Relaxed structures: Pm-3m TmMg(100) on Pnma NiSi(001)

6 cells of TmMg(100) on 5 of NiSi(001), with [012] along [120]; the film is strained by +1.9% and −0.4% in the plane and −0.8% along its normal. The learned potential PET-MAD placed the film on the substrate, for up to three pairs of terminations. DFT then relaxed up to 6 Å on each side of the interface, with the rest of the substrate held and the rest of the film rigid, and the same atoms of each slab alone.

The interface (24 Mg, 50 Ni, 50 Si and 24 Tm atoms), relaxed in r2SCAN+rVV10:
148
Lattice="-6.657 5.109 0 -3.3285 -10.218 0 0 0 40.96" pbc="T T F"
Si -4.159 -9.282 6.568
Si -7.488 -4.173 6.568
Si -4.159 -4.173 6.568
Si -7.488 0.936 6.568
Si -4.159 0.936 6.568
Ni -5.825 -7.796 6.985
Ni -9.154 -2.687 6.985
Ni -5.825 -2.687 6.985
Ni -2.497 -2.687 6.985
Ni -5.825 2.421 6.985
Ni -9.153 -5.196 7.647
Ni -5.824 -5.196 7.647
Ni -2.496 -5.196 7.647
Ni -5.824 -0.087 7.647
Ni -2.496 -0.087 7.647
Si -7.489 -6.755 8.123
Si -4.161 -6.755 8.123
Si -7.489 -1.646 8.123
Si -4.161 -1.646 8.123
Si -0.832 -1.646 8.123
Si -9.153 -3.497 9.14
Si -5.825 -3.497 9.14
Si -2.496 -3.497 9.14
Si -5.825 1.612 9.14
Si -2.496 1.612 9.14
Ni -7.49 -5.085 9.695
Ni -4.161 -5.085 9.695
Ni -7.49 0.024 9.695
Ni -4.161 0.024 9.695
Ni -0.833 0.024 9.695
Ni -4.161 -7.619 10.356
Ni -7.489 -2.51 10.356
Ni -4.161 -2.51 10.356
Ni -0.832 -2.51 10.356
Ni -4.161 2.599 10.356
Si -5.824 -6.025 10.952
Si -2.496 -6.025 10.952
Si -5.824 -0.916 10.952
Si -2.496 -0.916 10.952
Si -5.824 4.193 10.952
Si -4.161 -9.304 11.867
Si -7.489 -4.195 11.867
Si -4.161 -4.195 11.867
Si -7.489 0.914 11.867
Si -4.161 0.914 11.867
Ni -5.825 -7.705 12.456
Ni -9.153 -2.595 12.456
Ni -5.825 -2.595 12.456
Ni -2.496 -2.595 12.456
Ni -5.825 2.513 12.456
Ni -9.153 -5.15 13.138
Ni -5.825 -5.15 13.138
Ni -2.496 -5.15 13.138
Ni -5.825 -0.041 13.138
Ni -2.496 -0.041 13.138
Si -7.489 -6.749 13.726
Si -4.161 -6.749 13.726
Si -7.489 -1.64 13.726
Si -4.161 -1.64 13.726
Si -0.832 -1.64 13.726
Si -5.817 -3.47 14.628
Si -2.487 -3.454 14.649
Si -2.508 1.626 14.641
Si -9.152 -3.49 14.698
Si -5.805 1.631 14.662
Ni -4.179 -5.064 15.159
Ni -7.499 0.058 15.231
Ni -7.462 -5.088 15.282
Ni -4.116 0.024 15.3
Ni -0.844 0.012 15.283
Ni -4.225 -7.649 15.907
Ni -7.43 -2.542 15.882
Ni -4.164 -2.464 15.903
Ni -7.463 2.593 15.943
Ni -4.158 2.566 15.924
Si -2.515 -6.088 16.415
Si -5.86 -0.89 16.513
Si -5.789 4.153 16.548
Si -5.814 -6.06 16.595
Si -2.455 -0.944 16.643
Si -4.136 -4.18 17.265
Si -4.265 -9.199 17.539
Si -4.154 0.832 17.541
Si -7.544 0.987 17.514
Si -7.396 -4.202 17.581
Ni -9.129 -2.704 17.821
Ni -5.837 -2.569 18.01
Ni -6.103 -7.697 18.165
Ni -2.596 -2.63 18.176
Ni -5.574 2.546 18.177
Ni -2.656 -5.278 18.534
Ni -9.211 -5.128 18.631
Ni -5.514 -5.099 18.695
Ni -5.973 -0.088 18.665
Ni -2.374 -0.084 18.853
Si -0.748 -1.759 19.219
Si -7.727 -1.665 19.193
Si -4.34 -1.4 19.372
Si -7.262 -6.19 19.606
Si -3.838 -3.955 19.906
Tm -4.134 -7.219 19.976
Tm -4.229 1.331 20.518
Tm -7.693 0.707 20.631
Tm -6.419 -3.473 20.823
Tm -9.465 -5.361 21.213
Tm -2.624 -1.743 21.37
Mg -6.753 -6.254 22.602
Mg -3.669 -4.455 22.69
Mg -8.709 -2.321 22.666
Mg -5.386 -0.842 22.778
Mg -1.9 1.041 22.838
Mg -6.734 2.436 23.044
Tm -9.348 -5.091 24.646
Tm -6.13 -3.453 24.578
Tm -4.414 -6.817 24.745
Tm -2.746 -1.712 24.698
Tm -7.802 -0.022 24.686
Tm -4.351 1.62 24.701
Mg -6.905 -5.983 26.515
Mg -3.577 -4.281 26.515
Mg -8.569 -2.578 26.515
Mg -5.241 -0.875 26.515
Mg -1.913 0.828 26.515
Mg -6.905 2.531 26.515
Tm -4.409 -6.835 28.368
Tm -9.402 -5.132 28.368
Tm -6.073 -3.429 28.368
Tm -2.745 -1.726 28.368
Tm -7.737 -0.023 28.368
Tm -4.409 1.68 28.368
Mg -6.903 -5.984 30.259
Mg -3.574 -4.281 30.259
Mg -8.567 -2.578 30.259
Mg -5.239 -0.875 30.259
Mg -1.91 0.828 30.259
Mg -6.903 2.531 30.259
Tm -4.408 -6.837 32.192
Tm -9.401 -5.134 32.192
Tm -6.073 -3.431 32.192
Tm -2.744 -1.728 32.192
Tm -7.737 -0.025 32.192
Tm -4.408 1.678 32.192
Mg -6.903 -5.986 34.166
Mg -3.574 -4.283 34.166
Mg -8.567 -2.58 34.166
Mg -5.238 -0.877 34.166
Mg -1.91 0.826 34.166
Mg -6.903 2.529 34.166

The strained slab of Pm-3m TmMg(100) alone (24 Mg and 24 Tm atoms), relaxed in r2SCAN+rVV10:
48
Lattice="-6.657 5.109 0 -3.3285 -10.218 0 0 0 26.88" pbc="T T F"
Tm -4.423 -6.84 6.989
Tm -9.415 -5.137 6.989
Tm -6.087 -3.434 6.989
Tm -2.758 -1.731 6.989
Tm -7.751 -0.028 6.989
Tm -4.423 1.675 6.989
Mg -6.919 -5.989 8.759
Mg -3.591 -4.286 8.759
Mg -8.583 -2.583 8.759
Mg -5.255 -0.88 8.759
Mg -1.926 0.823 8.759
Mg -6.919 2.526 8.759
Tm -4.423 -6.84 10.597
Tm -9.416 -5.137 10.597
Tm -6.087 -3.434 10.597
Tm -2.759 -1.731 10.597
Tm -7.751 -0.028 10.597
Tm -4.423 1.675 10.597
Mg -6.919 -5.988 12.466
Mg -3.591 -4.286 12.466
Mg -8.584 -2.583 12.466
Mg -5.255 -0.88 12.466
Mg -1.927 0.823 12.466
Mg -6.919 2.526 12.466
Tm -4.423 -6.84 14.319
Tm -9.416 -5.137 14.319
Tm -6.087 -3.434 14.319
Tm -2.759 -1.731 14.319
Tm -7.751 -0.028 14.319
Tm -4.423 1.675 14.319
Mg -6.917 -5.989 16.21
Mg -3.588 -4.286 16.21
Mg -8.581 -2.583 16.21
Mg -5.253 -0.88 16.21
Mg -1.924 0.823 16.21
Mg -6.917 2.526 16.21
Tm -4.422 -6.842 18.143
Tm -9.415 -5.139 18.143
Tm -6.087 -3.436 18.143
Tm -2.758 -1.733 18.143
Tm -7.751 -0.03 18.143
Tm -4.422 1.673 18.143
Mg -6.917 -5.991 20.117
Mg -3.588 -4.288 20.117
Mg -8.581 -2.585 20.117
Mg -5.252 -0.882 20.117
Mg -1.924 0.821 20.117
Mg -6.917 2.524 20.117

The interface (24 Mg, 50 Ni, 50 Si and 24 Tm atoms), relaxed in r2SCAN+rVV10:
148
Lattice="-6.657 5.109 0 -3.3285 -10.218 0 0 0 40.32" pbc="T T F"
Si -4.159 -9.282 6.579
Si -7.488 -4.173 6.579
Si -4.159 -4.173 6.579
Si -7.488 0.936 6.579
Si -4.159 0.936 6.579
Ni -5.825 -7.796 6.996
Ni -9.154 -2.687 6.996
Ni -5.825 -2.687 6.996
Ni -2.497 -2.687 6.996
Ni -5.825 2.421 6.996
Ni -9.153 -5.196 7.659
Ni -5.824 -5.196 7.659
Ni -2.496 -5.196 7.659
Ni -5.824 -0.087 7.659
Ni -2.496 -0.087 7.659
Si -7.489 -6.755 8.134
Si -4.161 -6.755 8.134
Si -7.489 -1.646 8.134
Si -4.161 -1.646 8.134
Si -0.832 -1.646 8.134
Si -9.153 -3.497 9.151
Si -5.825 -3.497 9.151
Si -2.496 -3.497 9.151
Si -5.825 1.612 9.151
Si -2.496 1.612 9.151
Ni -7.49 -5.085 9.706
Ni -4.161 -5.085 9.706
Ni -7.49 0.024 9.706
Ni -4.161 0.024 9.706
Ni -0.833 0.024 9.706
Ni -4.161 -7.619 10.367
Ni -7.489 -2.51 10.367
Ni -4.161 -2.51 10.367
Ni -0.832 -2.51 10.367
Ni -4.161 2.599 10.367
Si -5.824 -6.025 10.963
Si -2.496 -6.025 10.963
Si -5.824 -0.916 10.963
Si -2.496 -0.916 10.963
Si -5.824 4.193 10.963
Si -4.161 -9.304 11.878
Si -7.489 -4.195 11.878
Si -4.161 -4.195 11.878
Si -7.489 0.914 11.878
Si -4.161 0.914 11.878
Ni -5.825 -7.705 12.467
Ni -9.153 -2.595 12.467
Ni -5.825 -2.595 12.467
Ni -2.496 -2.595 12.467
Ni -5.825 2.513 12.467
Ni -9.153 -5.15 13.149
Ni -5.825 -5.15 13.149
Ni -2.496 -5.15 13.149
Ni -5.825 -0.041 13.149
Ni -2.496 -0.041 13.149
Si -7.489 -6.749 13.738
Si -4.161 -6.749 13.738
Si -7.489 -1.64 13.738
Si -4.161 -1.64 13.738
Si -0.832 -1.64 13.738
Si -5.806 1.618 14.636
Si -9.163 -3.47 14.662
Si -5.834 -3.477 14.652
Si -2.465 -3.472 14.699
Si -2.517 1.644 14.665
Ni -4.145 -5.07 15.23
Ni -7.507 -5.079 15.273
Ni -7.457 0.025 15.319
Ni -4.146 0.025 15.259
Ni -0.86 0.047 15.266
Ni -4.168 -7.633 15.928
Ni -7.497 -2.533 15.892
Ni -4.193 -2.492 15.905
Ni -7.395 2.555 15.917
Ni -4.202 2.591 15.915
Si -2.483 -6.082 16.517
Si -5.818 -6.044 16.503
Si -2.472 -0.989 16.527
Si -5.802 -0.908 16.639
Si -5.87 4.224 16.564
Si -4.221 -4.095 17.397
Si -4.254 -9.208 17.536
Si -7.498 -4.299 17.476
Si -4.142 0.904 17.458
Si -7.381 0.876 17.638
Ni -2.36 -2.733 17.899
Ni -5.994 -7.662 18.045
Ni -6.118 -2.621 18.021
Ni -8.889 -2.593 18.141
Ni -5.745 2.561 18.067
Ni -2.717 -5.22 18.596
Ni -5.647 -5.194 18.688
Ni -9.3 -5.139 18.732
Ni -2.541 -0.193 18.676
Ni -5.6 -0.058 18.858
Si -4.112 -6.912 19.094
Si -0.897 -1.711 19.332
Si -7.55 -6.376 19.359
Si -7.485 -1.163 19.434
Mg -4.187 -2.395 19.588
Mg -7.163 -3.673 20.174
Mg -4.378 -9.255 20.451
Si -3.842 0.059 20.5
Mg -1.845 -4.082 20.596
Mg -5.668 2.028 20.68
Mg -5.665 -6.464 21.079
Tm -2.685 -6.984 21.684
Tm -6.105 -0.772 21.962
Tm -1.907 -1.553 22.122
Tm -8.342 -5.514 22.28
Tm -4.692 -3.824 22.435
Tm -3.331 1.442 22.808
Mg -2.123 -4.586 23.971
Mg -5.997 2.191 24.017
Mg -3.964 -9.552 24.146
Mg -7.346 -2.933 24.125
Mg -5.595 -6.237 24.176
Mg -4.058 -1.218 24.376
Tm -3.178 -7.128 26.029
Tm -8.171 -5.425 26.029
Tm -4.842 -3.723 26.029
Tm -1.514 -2.019 26.029
Tm -6.506 -0.316 26.029
Tm -3.178 1.387 26.029
Mg -4.01 -9.683 27.882
Mg -5.674 -6.277 27.882
Mg -2.346 -4.574 27.882
Mg -7.338 -2.871 27.882
Mg -4.01 -1.168 27.882
Mg -5.674 2.238 27.882
Tm -3.182 -7.129 29.81
Tm -8.175 -5.426 29.81
Tm -4.846 -3.723 29.81
Tm -1.518 -2.02 29.81
Tm -6.51 -0.317 29.81
Tm -3.182 1.386 29.81
Mg -4.008 -9.681 31.724
Mg -5.673 -6.275 31.724
Mg -2.344 -4.572 31.724
Mg -7.337 -2.869 31.724
Mg -4.008 -1.166 31.724
Mg -5.673 2.24 31.724
Tm -3.177 -7.13 33.583
Tm -8.17 -5.427 33.583
Tm -4.841 -3.724 33.583
Tm -1.513 -2.021 33.583
Tm -6.506 -0.318 33.583
Tm -3.177 1.385 33.583

The strained slab of Pm-3m TmMg(100) alone (24 Mg and 24 Tm atoms), relaxed in r2SCAN+rVV10:
48
Lattice="-6.657 5.109 0 -3.3285 -10.218 0 0 0 26.88" pbc="T T F"
Mg -5.699 -6.318 6.894
Mg -2.374 -4.618 6.895
Mg -7.361 -2.913 6.896
Mg -4.04 -1.213 6.897
Mg -0.71 0.492 6.893
Mg -5.701 2.19 6.894
Tm -3.205 -7.173 8.868
Tm -8.198 -5.47 8.867
Tm -4.869 -3.768 8.869
Tm -1.539 -2.063 8.867
Tm -6.534 -0.359 8.869
Tm -3.205 1.344 8.867
Mg -5.702 -6.321 10.733
Mg -2.373 -4.618 10.733
Mg -7.366 -2.915 10.732
Mg -4.037 -1.212 10.732
Mg -0.709 0.491 10.732
Mg -5.701 2.195 10.733
Tm -3.205 -7.172 12.568
Tm -8.198 -5.469 12.568
Tm -4.87 -3.766 12.568
Tm -1.541 -2.063 12.568
Tm -6.534 -0.36 12.568
Tm -3.205 1.343 12.568
Mg -5.702 -6.321 14.421
Mg -2.373 -4.618 14.421
Mg -7.366 -2.915 14.421
Mg -4.037 -1.212 14.421
Mg -0.709 0.491 14.421
Mg -5.702 2.194 14.421
Tm -3.209 -7.173 16.348
Tm -8.202 -5.47 16.348
Tm -4.874 -3.767 16.348
Tm -1.545 -2.064 16.348
Tm -6.538 -0.361 16.348
Tm -3.209 1.342 16.348
Mg -5.7 -6.318 18.262
Mg -2.372 -4.615 18.262
Mg -7.364 -2.912 18.262
Mg -4.036 -1.209 18.262
Mg -0.707 0.494 18.262
Mg -5.7 2.197 18.262
Tm -3.205 -7.174 20.122
Tm -8.198 -5.471 20.122
Tm -4.869 -3.768 20.122
Tm -1.541 -2.065 20.122
Tm -6.533 -0.362 20.122
Tm -3.205 1.341 20.122
